Relaxed crystal structures

MnSb7 (R-3m), relaxed in r2SCAN:
{"group": "R-3m", "cell": {"a": 4.292, "c": 41.863}, "sites": [["Mn", "3a", 0, 0, 0], ["Sb", "6c", 0, 0, 0.3676], ["Sb", "6c", 0, 0, 0.2532], ["Sb", "6c", 0, 0, 0.123], ["Sb", "3b", 0, 0, 0.5]]}

MnSn2Sb3Te2 (R-3m), relaxed in r2SCAN:
{"group": "R-3m", "cell": {"a": 4.314, "c": 42.836}, "sites": [["Mn", "3a", 0, 0, 0], ["Te", "6c", 0, 0, 0.3693], ["Sn", "6c", 0, 0, 0.2494], ["Sb", "6c", 0, 0, 0.1243], ["Sb", "3b", 0, 0, 0.5]]}
